Relaxed structures from a DFT study of P on Si's site at the C core of the basal 30° Shockley partial in SiC (P63mc)

They can include metastable forms and reference structures, such as a clean host or a free molecule. Learned potentials proposed many of the starting structures, and made any amorphous part.

The defect in the dipole's cell (C448PSi447, charge +1), relaxed in r2SCAN:
896
Lattice="19.1785 -20.1684 -0.681 18.2296 20.1684 0.7312 0 0 12.3107" pbc="T T T"
Si 11.87 0.265 0.048
Si 20.818 -2.199 0.132
C 15.386 -0.331 0.082
C 17.27 -17.957 0.191
Si 20.833 -17.332 0.195
C 20.888 -15.443 0.248
C 20.897 -5.353 0.242
Si 19.106 -4.729 0.229
C 19.051 -2.834 0.158
C 24.432 -2.8 0.185
Si 15.492 -2.221 0.192
Si 26.208 -2.137 0.196
C 15.553 -15.434 0.285
Si 19.112 -14.809 0.259
C 19.141 -12.914 0.29
C 24.502 -12.928 0.313
Si 15.585 -12.288 0.325
Si 20.925 -12.289 0.291
C 15.593 -10.403 0.325
C 20.932 -10.398 0.302
Si 17.369 -9.772 0.302
Si 22.714 -9.762 0.323
C 17.362 -7.879 0.284
C 22.706 -7.862 0.317
Si 15.583 -7.261 0.299
Si 20.919 -7.244 0.283
C 15.562 -5.375 0.271
Si 13.783 -4.757 0.312
Si 24.473 -4.696 0.278
C 13.739 -2.862 0.274
Si 10.247 -2.32 0.342
C 13.806 -12.903 0.364
C 10.257 -10.389 0.428
C 26.288 -10.406 0.383
Si 12.037 -9.774 0.376
C 12.033 -7.89 0.356
Si 10.254 -7.286 0.418
Si 26.285 -7.212 0.391
C 10.249 -5.408 0.422
C 26.281 -5.301 0.358
Si 28.071 -9.769 0.45
C 28.067 -7.858 0.476
Si 8.478 -4.787 0.498
Si 29.895 -4.699 0.543
C 8.483 -2.899 0.537
C 31.673 -5.352 0.597
C 29.94 -2.802 0.603
Si 8.677 0.259 0.613
C 3.222 -2.844 0.666
Si 4.997 -2.225 0.654
Si 31.753 -2.192 0.69
C 5.091 -0.329 0.743
C 31.881 -0.297 0.837
Si 3.328 0.312 0.775
Si 35.421 0.321 0.838
Si 30.142 0.344 0.91
C 3.427 2.201 0.873
Si 7.047 2.793 0.941
C 8.846 2.115 0.992
C 30.202 2.243 1.025
Si 33.739 2.845 0.961
C 7.09 4.683 0.995
Si 5.301 5.34 0.964
Si 7.111 7.86 1.04
Si 28.48 2.972 1.142
Si 10.7 5.293 1.123
Si 32.017 5.375 1.069
C 10.688 7.205 1.121
C 28.491 4.828 1.163
Si 26.71 5.421 1.24
C 26.708 7.299 1.232
Si 12.473 7.852 1.205
Si 28.488 7.904 1.173
C 12.464 9.751 1.215
Si 24.926 10.398 1.228
C 24.929 12.282 1.225
Si 12.472 12.922 1.248
C 24.998 2.253 1.315
C 12.497 4.681 1.258
C 23.182 4.754 1.322
Si 16.079 5.35 1.327
Si 21.405 5.373 1.342
C 16.052 7.245 1.283
C 21.384 7.265 1.309
Si 17.829 7.876 1.304
Si 23.154 7.897 1.284
C 17.818 9.765 1.292
C 23.149 9.778 1.266
Si 14.248 10.389 1.261
Si 19.596 10.399 1.293
C 14.253 12.289 1.282
C 19.603 12.293 1.3
Si 17.827 12.914 1.309
Si 23.158 12.907 1.271
C 17.853 14.805 1.34
C 23.174 14.794 1.302
Si 16.08 15.438 1.339
Si 21.408 15.43 1.338
Si 25.073 0.353 1.436
C 14.34 2.188 1.422
C 19.705 2.216 1.427
Si 12.53 2.788 1.358
Si 17.918 2.837 1.426
Si 23.223 2.865 1.371
C 17.865 4.725 1.358
C 16.133 17.333 1.4
Si 17.921 17.963 1.418
C 23.342 -0.297 1.526
Si 19.806 0.32 1.533
C 18.005 19.859 1.496
C 18.056 -0.322 1.572
Si 14.453 0.298 1.599
C 19.933 -17.96 1.72
Si 18.166 -17.329 1.739
C 16.392 -2.846 1.731
C 21.729 -2.822 1.694
Si 18.151 -2.21 1.685
Si 23.501 -2.181 1.689
C 12.658 -0.353 1.691
C 18.216 -15.44 1.793
Si 16.446 -14.805 1.823
Si 21.79 -14.814 1.797
C 21.819 -12.916 1.828
Si 18.251 -12.29 1.834
Si 23.605 -12.292 1.85
C 18.26 -10.402 1.839
Si 20.039 -9.767 1.838
C 14.694 -7.88 1.847
C 20.031 -7.872 1.824
Si 18.248 -7.253 1.816
C 18.225 -5.365 1.78
C 23.582 -5.335 1.819
Si 16.442 -4.74 1.792
Si 21.782 -4.718 1.775
C 27.207 -2.722 1.816
Si 12.83 -2.236 1.807
C 16.471 -12.913 1.854
Si 12.924 -12.275 1.914
C 12.928 -10.396 1.906
C 23.61 -10.397 1.868
Si 14.703 -9.772 1.867
Si 25.393 -9.76 1.913
C 25.388 -7.849 1.919
Si 12.914 -7.267 1.884
Si 23.598 -7.23 1.86
C 12.894 -5.378 1.867
Si 11.115 -4.76 1.946
Si 27.191 -4.655 1.903
Si 9.364 -9.774 1.975
C 9.362 -7.896 1.962
Si 7.59 -7.277 2.023
Si 28.965 -7.225 2.033
C 7.598 -5.397 2.047
C 11.065 -2.828 1.952
C 28.975 -5.319 2.051
Si 5.837 -4.752 2.108
Si 7.661 -2.263 2.123
Si 29.052 -2.16 2.144
Si 32.581 -4.723 2.16
C 5.876 -2.856 2.166
C 32.633 -2.826 2.228
Si 2.348 -2.21 2.217
C 7.824 -0.369 2.194
Si 34.431 -2.201 2.267
C 2.428 -0.314 2.292
Si 0.669 0.319 2.316
Si 6.024 0.291 2.281
Si 27.635 0.55 2.347
C 34.522 -0.306 2.366
Si 32.762 0.329 2.402
C 6.126 2.175 2.444
Si 4.341 2.822 2.43
C 29.274 -0.293 2.455
C 32.846 2.219 2.495
C 4.394 4.713 2.486
Si 9.786 2.732 2.627
Si 31.092 2.861 2.566
C 9.791 4.644 2.625
C 31.125 4.751 2.614
Si 8 5.312 2.559
C 8.008 7.22 2.584
C 27.62 2.369 2.705
Si 29.37 5.419 2.694
C 29.377 7.297 2.703
Si 9.792 7.849 2.652
C 9.787 9.752 2.678
Si 11.569 10.392 2.745
Si 25.852 2.918 2.824
C 25.827 4.792 2.798
Si 13.398 5.33 2.8
Si 24.054 5.397 2.845
C 13.375 7.229 2.76
C 18.721 7.255 2.85
C 24.043 7.283 2.821
Si 15.155 7.866 2.81
Si 20.494 7.884 2.846
Si 25.818 7.904 2.777
C 15.144 9.758 2.806
C 20.486 9.771 2.83
C 25.815 9.779 2.759
Si 16.925 10.394 2.829
Si 22.262 10.402 2.81
C 11.569 12.298 2.772
C 16.932 12.291 2.843
C 22.268 12.292 2.812
Si 15.152 12.915 2.831
Si 20.494 12.914 2.84
C 11.607 2.135 2.897
C 22.355 2.23 2.93
Si 15.242 2.825 2.95
C 15.191 4.713 2.867
C 20.527 4.736 2.893
Si 18.746 5.361 2.889
C 15.178 14.807 2.862
C 20.517 14.802 2.871
Si 18.748 15.435 2.888
C 18.797 17.33 2.946
C 26.054 -0.247 2.989
Si 22.446 0.335 3.045
C 17.037 2.205 2.975
Si 20.577 2.848 2.952
C 15.402 -0.335 3.129
C 20.698 -0.311 3.091
Si 17.151 0.31 3.087
C 19.049 -2.834 3.238
Si 20.815 -2.199 3.212
C 17.271 -17.957 3.268
Si 20.834 -17.332 3.271
C 20.888 -15.443 3.326
Si 19.112 -14.809 3.336
C 15.563 -5.376 3.346
C 20.896 -5.354 3.321
Si 19.105 -4.729 3.307
C 13.742 -2.867 3.332
C 24.448 -2.788 3.261
Si 15.493 -2.223 3.257
Si 26.236 -2.118 3.28
Si 11.793 0.255 3.295
C 15.553 -15.434 3.362
C 13.807 -12.903 3.441
C 19.141 -12.914 3.368
C 24.499 -12.924 3.391
Si 15.585 -12.288 3.401
Si 20.925 -12.289 3.368
C 15.593 -10.403 3.399
C 20.932 -10.398 3.379
Si 17.369 -9.772 3.379
Si 22.713 -9.763 3.401
C 12.033 -7.891 3.434
C 17.362 -7.879 3.36
C 22.706 -7.863 3.395
Si 15.584 -7.262 3.376
Si 20.918 -7.244 3.361
C 26.283 -5.301 3.434
Si 13.785 -4.759 3.384
Si 24.479 -4.69 3.355
C 10.256 -10.387 3.506
C 26.288 -10.405 3.461
Si 12.037 -9.775 3.452
Si 28.071 -9.769 3.528
Si 10.254 -7.287 3.486
Si 26.285 -7.212 3.468
C 10.248 -5.413 3.493
C 28.067 -7.858 3.554
Si 8.477 -4.791 3.588
Si 29.893 -4.701 3.626
Si 10.229 -2.317 3.601
C 31.672 -5.352 3.675
C 8.474 -2.914 3.651
C 3.222 -2.844 3.739
C 29.936 -2.804 3.693
Si 4.998 -2.222 3.723
Si 31.748 -2.187 3.774
C 5.088 -0.326 3.795
Si 3.33 0.313 3.836
C 31.861 -0.293 3.933
Si 8.596 0.265 3.85
Si 35.424 0.321 3.915
C 3.429 2.202 3.947
Si 30.102 0.352 4.005
Si 7.034 2.807 4.022
Si 33.739 2.846 4.038
Si 5.297 5.346 4.042
C 8.811 2.138 4.086
C 30.205 2.24 4.109
C 7.081 4.695 4.074
Si 32.018 5.375 4.146
Si 7.11 7.861 4.117
C 10.218 -0.506 4.162
Si 28.474 2.928 4.229
C 28.486 4.804 4.245
Si 10.702 5.299 4.197
C 10.69 7.21 4.2
C 12.503 4.687 4.329
Si 26.712 5.415 4.319
C 26.709 7.296 4.31
Si 12.474 7.853 4.283
Si 28.487 7.907 4.251
C 12.465 9.752 4.293
C 23.15 9.778 4.344
Si 14.249 10.389 4.339
Si 24.927 10.4 4.305
C 24.93 12.284 4.301
Si 12.472 12.922 4.326
Si 23.158 12.908 4.347
C 24.998 2.262 4.389
Si 12.542 2.798 4.425
Si 23.224 2.866 4.446
C 17.864 4.725 4.436
C 23.182 4.755 4.399
Si 16.077 5.349 4.405
Si 21.405 5.373 4.419
C 16.051 7.244 4.361
C 21.384 7.266 4.387
Si 17.828 7.876 4.382
Si 23.154 7.897 4.362
C 17.817 9.765 4.37
Si 19.596 10.398 4.37
C 14.253 12.29 4.36
C 19.603 12.293 4.378
Si 17.827 12.914 4.387
C 17.853 14.805 4.418
C 23.175 14.793 4.376
Si 16.081 15.437 4.417
Si 21.409 15.43 4.414
Si 25.113 0.37 4.497
C 14.357 2.191 4.494
C 19.703 2.215 4.506
Si 17.916 2.835 4.505
C 16.134 17.333 4.478
Si 17.923 17.963 4.496
C 23.362 -0.289 4.586
Si 19.797 0.32 4.613
C 18.008 19.859 4.574
C 12.849 -0.367 4.747
C 18.04 -0.32 4.654
Si 14.54 0.298 4.66
C 19.934 -17.961 4.797
Si 18.166 -17.33 4.816
C 16.382 -2.842 4.81
C 21.733 -2.82 4.769
Si 18.144 -2.209 4.763
Si 23.506 -2.174 4.761
C 18.216 -15.44 4.871
Si 16.445 -14.805 4.901
Si 21.787 -14.81 4.875
C 16.471 -12.912 4.932
C 21.817 -12.914 4.906
Si 18.251 -12.289 4.912
Si 23.605 -12.292 4.928
C 18.259 -10.401 4.917
C 23.61 -10.397 4.947
Si 14.708 -9.777 4.944
Si 20.038 -9.768 4.915
C 14.706 -7.893 4.924
C 20.03 -7.872 4.902
Si 18.247 -7.253 4.894
Si 23.598 -7.23 4.936
C 12.928 -5.418 4.945
C 18.222 -5.364 4.858
C 23.583 -5.335 4.893
Si 16.438 -4.738 4.87
Si 21.785 -4.716 4.851
C 27.198 -2.732 4.897
Si 12.876 -2.262 4.88
Si 12.924 -12.274 4.991
C 12.929 -10.395 4.984
Si 25.394 -9.76 4.991
C 9.365 -7.888 5.041
C 25.389 -7.849 4.997
Si 12.931 -7.287 4.961
Si 11.156 -4.838 5.019
Si 27.188 -4.658 4.982
C 11.168 -3.007 5.022
Si 9.366 -9.771 5.053
Si 7.588 -7.278 5.103
Si 28.965 -7.226 5.111
C 7.591 -5.401 5.129
C 28.973 -5.323 5.129
Si 5.828 -4.757 5.185
Si 32.582 -4.724 5.237
C 5.845 -2.868 5.246
Si 7.601 -2.252 5.205
Si 29.022 -2.148 5.223
C 32.637 -2.829 5.303
Si 2.354 -2.21 5.295
Si 34.433 -2.202 5.343
C 7.618 -0.356 5.318
C 2.444 -0.314 5.372
C 34.529 -0.307 5.44
Si 0.676 0.318 5.394
Si 5.931 0.307 5.372
C 29.162 -0.263 5.515
Si 32.774 0.33 5.471
C 6.101 2.19 5.524
Si 4.33 2.835 5.508
C 32.849 2.221 5.573
Si 31.096 2.863 5.64
C 4.387 4.721 5.564
Si 8.002 5.313 5.634
Si 9.803 2.745 5.682
C 9.796 4.651 5.702
C 31.127 4.752 5.691
C 8.008 7.22 5.662
Si 9.792 7.848 5.731
C 27.591 2.373 5.778
Si 29.372 5.421 5.763
C 13.373 7.227 5.839
C 29.378 7.298 5.778
C 9.787 9.752 5.757
C 25.816 9.781 5.836
Si 11.57 10.392 5.823
C 11.569 12.298 5.85
C 10.251 -0.514 5.902
Si 25.837 2.929 5.899
C 15.189 4.712 5.948
C 25.822 4.799 5.877
Si 13.395 5.327 5.88
Si 24.051 5.401 5.922
C 18.721 7.255 5.927
C 24.042 7.286 5.898
Si 15.154 7.865 5.888
Si 20.494 7.884 5.924
Si 25.818 7.904 5.854
C 15.143 9.757 5.884
C 20.486 9.771 5.908
Si 16.925 10.393 5.907
Si 22.262 10.403 5.888
C 16.932 12.29 5.92
C 22.269 12.293 5.89
Si 15.152 12.914 5.908
Si 20.495 12.915 5.918
C 15.179 14.806 5.94
C 20.519 14.803 5.949
C 25.947 -0.285 6.046
C 11.638 2.154 5.954
C 22.359 2.23 6.007
Si 15.238 2.824 6.029
Si 20.579 2.847 6.029
C 20.528 4.736 5.97
Si 18.747 5.361 5.967
Si 18.749 15.436 5.966
C 18.8 17.331 6.025
Si 22.457 0.335 6.113
Si 27.59 0.554 6.141
C 17.034 2.206 6.057
C 15.394 -0.33 6.241
C 20.706 -0.311 6.165
Si 11.876 0.267 6.197
Si 17.147 0.311 6.186
C 17.27 -17.957 6.347
Si 20.831 -17.331 6.349
C 19.051 -2.834 6.313
C 24.432 -2.8 6.34
Si 15.494 -2.22 6.348
Si 20.818 -2.199 6.288
C 15.553 -15.434 6.44
C 20.887 -15.442 6.404
Si 19.111 -14.808 6.415
C 19.141 -12.913 6.446
Si 20.924 -12.289 6.446
C 17.362 -7.879 6.439
Si 20.919 -7.244 6.439
C 15.562 -5.375 6.427
C 20.897 -5.353 6.397
Si 19.106 -4.729 6.384
Si 24.473 -4.696 6.433
C 13.741 -2.862 6.431
Si 26.208 -2.137 6.352
C 13.806 -12.903 6.519
C 24.501 -12.928 6.468
Si 15.585 -12.288 6.48
C 15.593 -10.403 6.48
C 20.932 -10.398 6.457
C 26.288 -10.406 6.539
Si 12.037 -9.775 6.531
Si 17.369 -9.772 6.457
Si 22.714 -9.762 6.478
C 12.033 -7.891 6.512
C 22.706 -7.862 6.472
Si 15.583 -7.262 6.454
Si 26.285 -7.212 6.547
C 26.28 -5.301 6.514
Si 13.784 -4.757 6.466
Si 10.254 -2.318 6.493
C 10.257 -10.389 6.583
Si 28.071 -9.769 6.606
C 28.067 -7.858 6.632
Si 10.254 -7.286 6.573
C 10.249 -5.41 6.578
Si 8.48 -4.785 6.654
Si 29.895 -4.699 6.699
C 8.488 -2.897 6.7
C 31.673 -5.352 6.752
C 3.222 -2.843 6.824
C 29.94 -2.802 6.759
Si 4.998 -2.223 6.807
Si 31.753 -2.192 6.845
Si 8.691 0.259 6.752
C 5.086 -0.327 6.912
Si 3.325 0.314 6.936
C 31.881 -0.297 6.992
Si 35.42 0.321 6.993
C 3.424 2.202 7.027
Si 30.142 0.344 7.065
C 8.848 2.116 7.142
Si 7.046 2.792 7.087
Si 33.739 2.845 7.116
C 7.089 4.683 7.149
Si 5.3 5.34 7.117
C 30.203 2.243 7.18
Si 32.017 5.375 7.225
Si 7.111 7.861 7.195
Si 28.48 2.972 7.297
C 28.491 4.828 7.318
Si 10.698 5.293 7.278
C 10.688 7.205 7.281
Si 28.488 7.904 7.328
C 12.496 4.682 7.414
Si 26.71 5.421 7.396
C 16.052 7.245 7.439
C 26.708 7.299 7.387
Si 12.472 7.852 7.361
Si 23.154 7.897 7.44
C 12.464 9.751 7.371
C 17.818 9.765 7.448
C 23.149 9.778 7.422
Si 14.248 10.389 7.417
Si 19.596 10.399 7.448
Si 24.926 10.399 7.383
C 14.253 12.289 7.437
C 24.929 12.282 7.379
Si 12.472 12.922 7.403
Si 23.158 12.908 7.426
C 24.998 2.253 7.47
Si 12.529 2.788 7.504
Si 23.223 2.865 7.527
C 17.865 4.726 7.513
C 23.182 4.754 7.477
Si 16.079 5.35 7.483
Si 21.405 5.373 7.498
C 21.384 7.265 7.465
Si 17.829 7.876 7.459
C 19.603 12.293 7.455
Si 17.827 12.914 7.464
C 17.853 14.805 7.495
C 23.175 14.794 7.458
Si 16.08 15.438 7.494
Si 21.409 15.43 7.494
Si 25.073 0.353 7.592
C 14.34 2.189 7.577
C 19.705 2.216 7.583
Si 17.919 2.837 7.582
C 16.133 17.333 7.556
Si 17.921 17.963 7.573
C 18.058 -0.322 7.729
C 23.342 -0.297 7.681
Si 19.807 0.32 7.69
C 18.004 19.859 7.651
C 21.729 -2.823 7.85
Si 18.152 -2.21 7.841
Si 23.501 -2.181 7.844
C 12.661 -0.351 7.847
Si 14.457 0.299 7.754
C 19.931 -17.959 7.875
Si 18.164 -17.328 7.894
C 18.215 -15.439 7.948
C 18.226 -5.365 7.935
Si 16.443 -4.74 7.947
Si 21.782 -4.718 7.93
C 16.393 -2.846 7.887
Si 16.445 -14.805 7.979
Si 21.789 -14.813 7.952
C 16.471 -12.912 8.01
C 21.819 -12.916 7.983
Si 18.251 -12.289 7.989
Si 23.606 -12.294 8.005
C 18.26 -10.401 7.995
C 23.61 -10.398 8.024
Si 14.703 -9.772 8.022
Si 20.039 -9.767 7.993
C 14.695 -7.88 8.002
C 20.031 -7.872 7.979
Si 12.915 -7.268 8.038
Si 18.248 -7.253 7.971
Si 23.598 -7.23 8.016
C 12.895 -5.378 8.023
C 23.582 -5.335 7.974
C 27.207 -2.722 7.971
Si 12.833 -2.235 7.963
Si 12.924 -12.275 8.069
C 12.928 -10.396 8.062
Si 9.364 -9.775 8.13
Si 25.393 -9.76 8.069
C 9.362 -7.896 8.118
C 25.388 -7.85 8.075
Si 11.116 -4.762 8.1
Si 27.191 -4.655 8.059
C 11.067 -2.827 8.109
Si 7.589 -7.279 8.178
Si 28.965 -7.225 8.189
C 7.598 -5.399 8.202
C 28.975 -5.319 8.206
Si 5.838 -4.752 8.262
Si 32.581 -4.723 8.315
C 5.88 -2.848 8.323
Si 7.668 -2.272 8.285
Si 29.052 -2.16 8.299
C 32.632 -2.826 8.383
Si 2.345 -2.209 8.372
Si 34.431 -2.201 8.422
C 2.421 -0.313 8.45
C 7.858 -0.347 8.415
Si 6.009 0.299 8.444
C 34.522 -0.306 8.521
Si 0.664 0.319 8.471
Si 27.635 0.55 8.502
C 29.274 -0.293 8.61
Si 32.762 0.329 8.557
C 6.119 2.176 8.595
Si 4.333 2.824 8.581
C 4.394 4.713 8.641
C 32.846 2.219 8.651
Si 31.092 2.861 8.721
Si 7.999 5.308 8.711
C 8.008 7.216 8.739
Si 9.787 2.719 8.755
C 9.785 4.629 8.786
C 31.125 4.751 8.77
Si 29.37 5.419 8.849
Si 9.792 7.848 8.808
C 9.787 9.751 8.835
C 27.62 2.369 8.86
C 13.375 7.229 8.915
C 29.377 7.297 8.859
Si 25.818 7.903 8.932
C 25.815 9.779 8.914
Si 11.569 10.391 8.901
C 11.569 12.298 8.927
Si 25.852 2.918 8.98
C 15.19 4.712 9.022
C 20.527 4.736 9.049
C 25.827 4.792 8.953
Si 13.398 5.33 8.954
Si 18.746 5.361 9.045
Si 24.054 5.397 9
C 18.721 7.255 9.005
C 24.043 7.283 8.976
Si 15.155 7.866 8.966
Si 20.494 7.884 9.001
C 15.143 9.758 8.962
C 20.486 9.771 8.985
Si 16.925 10.394 8.984
Si 22.262 10.402 8.965
C 16.931 12.291 8.998
C 22.268 12.292 8.967
Si 15.152 12.914 8.986
Si 20.494 12.914 8.995
C 15.178 14.807 9.018
C 20.517 14.802 9.026
Si 18.747 15.435 9.044
C 26.054 -0.247 9.145
C 11.602 2.135 9.051
C 17.036 2.205 9.13
C 22.356 2.23 9.085
Si 15.241 2.824 9.104
Si 20.577 2.848 9.107
C 18.796 17.33 9.102
C 20.698 -0.311 9.247
Si 17.15 0.31 9.243
Si 22.446 0.335 9.201
C 15.4 -0.335 9.285
C 17.27 -17.957 9.424
Si 20.831 -17.331 9.426
C 19.05 -2.834 9.394
C 24.448 -2.788 9.416
Si 15.495 -2.224 9.413
Si 20.815 -2.199 9.368
Si 26.236 -2.117 9.435
Si 11.797 0.266 9.435
C 15.553 -15.434 9.517
C 20.888 -15.442 9.481
Si 19.111 -14.808 9.492
C 19.141 -12.914 9.523
C 24.502 -12.929 9.546
Si 20.925 -12.289 9.523
C 20.932 -10.399 9.535
Si 17.369 -9.772 9.534
C 17.362 -7.879 9.515
Si 15.584 -7.262 9.531
Si 20.918 -7.244 9.517
C 15.563 -5.376 9.501
C 20.896 -5.354 9.476
Si 13.786 -4.76 9.539
Si 19.105 -4.729 9.463
Si 24.479 -4.69 9.51
C 13.743 -2.867 9.488
C 13.807 -12.903 9.597
Si 15.585 -12.288 9.556
C 15.593 -10.403 9.555
C 26.288 -10.407 9.617
Si 12.037 -9.775 9.607
Si 22.714 -9.763 9.556
C 12.034 -7.891 9.589
C 22.706 -7.863 9.55
Si 10.254 -7.29 9.642
Si 26.285 -7.212 9.623
C 10.249 -5.414 9.649
C 26.283 -5.301 9.589
C 10.257 -10.388 9.661
Si 28.071 -9.769 9.683
C 28.067 -7.858 9.709
Si 8.477 -4.803 9.742
Si 10.226 -2.333 9.749
C 31.672 -5.352 9.83
Si 29.893 -4.701 9.781
C 8.476 -2.924 9.806
C 29.936 -2.804 9.849
C 3.22 -2.843 9.894
Si 4.994 -2.223 9.877
Si 31.748 -2.187 9.93
C 5.081 -0.325 9.951
Si 3.32 0.314 9.99
P 8.599 0.255 10.02
C 31.861 -0.294 10.088
Si 35.422 0.321 10.071
C 3.426 2.202 10.103
Si 30.102 0.352 10.16
C 8.797 2.069 10.218
Si 7.011 2.798 10.169
Si 33.739 2.846 10.193
C 7.088 4.681 10.228
Si 5.297 5.341 10.197
C 10.175 -0.492 10.335
C 30.205 2.241 10.264
Si 32.018 5.375 10.302
Si 7.111 7.859 10.273
Si 28.474 2.928 10.384
C 28.486 4.804 10.4
Si 10.702 5.293 10.35
C 10.689 7.205 10.355
Si 12.473 7.851 10.438
Si 28.487 7.907 10.406
C 12.464 9.75 10.449
C 24.998 2.262 10.545
C 12.502 4.686 10.484
Si 26.712 5.415 10.474
C 16.052 7.244 10.517
C 21.384 7.266 10.542
C 26.709 7.296 10.465
Si 17.828 7.876 10.537
Si 23.154 7.897 10.517
C 17.817 9.765 10.525
C 23.15 9.778 10.499
Si 14.248 10.389 10.494
Si 19.596 10.398 10.526
Si 24.926 10.399 10.46
C 14.252 12.289 10.515
C 19.603 12.293 10.533
C 24.929 12.284 10.456
Si 12.472 12.922 10.481
Si 17.826 12.914 10.542
Si 23.158 12.908 10.501
C 23.174 14.796 10.53
C 14.353 2.189 10.648
Si 12.542 2.8 10.581
Si 23.224 2.866 10.602
C 17.864 4.724 10.591
C 23.182 4.755 10.554
Si 16.077 5.348 10.561
Si 21.405 5.373 10.575
C 17.853 14.804 10.573
Si 16.08 15.437 10.572
Si 21.408 15.43 10.568
C 16.133 17.333 10.633
C 23.362 -0.289 10.741
Si 25.113 0.37 10.652
C 19.702 2.215 10.662
Si 17.916 2.835 10.66
Si 17.921 17.963 10.651
C 18.005 19.859 10.73
C 18.039 -0.321 10.809
Si 14.53 0.295 10.812
Si 19.797 0.32 10.769
C 21.734 -2.82 10.925
Si 18.144 -2.21 10.919
Si 23.506 -2.174 10.916
C 12.827 -0.369 10.895
C 19.934 -17.961 10.953
Si 18.166 -17.329 10.972
C 18.216 -15.44 11.026
Si 21.787 -14.81 11.03
Si 18.247 -7.253 11.049
C 18.222 -5.364 11.013
C 23.583 -5.335 11.048
Si 16.438 -4.739 11.026
Si 21.785 -4.716 11.006
C 16.382 -2.843 10.966
Si 12.877 -2.265 11.034
Si 16.445 -14.805 11.057
C 16.471 -12.912 11.087
C 21.818 -12.914 11.061
Si 12.924 -12.274 11.146
Si 18.251 -12.289 11.067
Si 23.606 -12.294 11.084
C 12.929 -10.395 11.14
C 18.259 -10.401 11.072
C 23.61 -10.398 11.101
Si 14.707 -9.777 11.1
Si 20.038 -9.768 11.071
Si 25.394 -9.76 11.146
C 14.705 -7.892 11.08
C 20.029 -7.872 11.057
Si 12.931 -7.286 11.116
Si 23.598 -7.23 11.092
C 12.926 -5.415 11.1
Si 27.188 -4.658 11.137
C 27.198 -2.732 11.052
Si 9.366 -9.771 11.209
C 9.365 -7.888 11.196
C 25.388 -7.849 11.152
Si 11.155 -4.836 11.174
C 11.163 -2.997 11.175
Si 7.588 -7.281 11.258
Si 28.965 -7.226 11.267
C 7.59 -5.404 11.283
C 28.973 -5.323 11.285
Si 5.827 -4.759 11.34
Si 32.582 -4.724 11.392
C 5.845 -2.865 11.399
Si 7.602 -2.273 11.35
Si 29.022 -2.148 11.378
C 7.639 -0.338 11.408
C 32.637 -2.829 11.459
Si 2.352 -2.21 11.45
Si 34.433 -2.201 11.498
C 2.44 -0.314 11.526
Si 0.673 0.318 11.549
Si 5.919 0.314 11.515
C 34.529 -0.307 11.596
Si 32.774 0.331 11.626
C 29.162 -0.263 11.671
C 6.101 2.188 11.679
C 32.849 2.221 11.728
Si 4.326 2.835 11.665
C 4.389 4.719 11.72
Si 31.096 2.864 11.795
C 9.793 4.636 11.849
C 31.127 4.752 11.846
Si 8.001 5.307 11.791
C 8.008 7.215 11.816
C 27.591 2.373 11.933
Si 9.817 2.731 11.861
Si 29.372 5.421 11.919
C 29.378 7.298 11.933
Si 9.792 7.847 11.884
C 9.787 9.751 11.912
C 25.822 4.799 12.033
Si 13.396 5.326 12.036
C 13.374 7.226 11.994
Si 15.155 7.865 12.043
Si 25.818 7.904 12.009
C 15.143 9.757 12.039
C 25.816 9.781 11.992
Si 11.569 10.391 11.978
Si 22.262 10.402 12.043
C 11.569 12.298 12.005
C 22.269 12.293 12.045
C 10.232 -0.507 12.058
C 11.641 2.15 12.112
Si 25.837 2.929 12.055
C 15.189 4.711 12.103
C 20.528 4.736 12.126
Si 18.747 5.361 12.122
Si 24.051 5.401 12.078
C 18.721 7.255 12.083
C 24.042 7.286 12.054
Si 20.494 7.884 12.079
C 20.486 9.771 12.063
Si 16.925 10.393 12.062
C 16.931 12.29 12.076
Si 15.152 12.914 12.064
Si 20.495 12.914 12.073
C 15.179 14.806 12.095
C 20.518 14.803 12.104
Si 18.749 15.436 12.121
C 25.947 -0.285 12.201
C 17.033 2.205 12.211
C 22.359 2.23 12.162
Si 15.237 2.823 12.185
Si 20.579 2.847 12.184
C 18.799 17.331 12.179
C 20.706 -0.311 12.32
Si 17.143 0.311 12.339
Si 22.457 0.335 12.268
Si 27.59 0.554 12.296
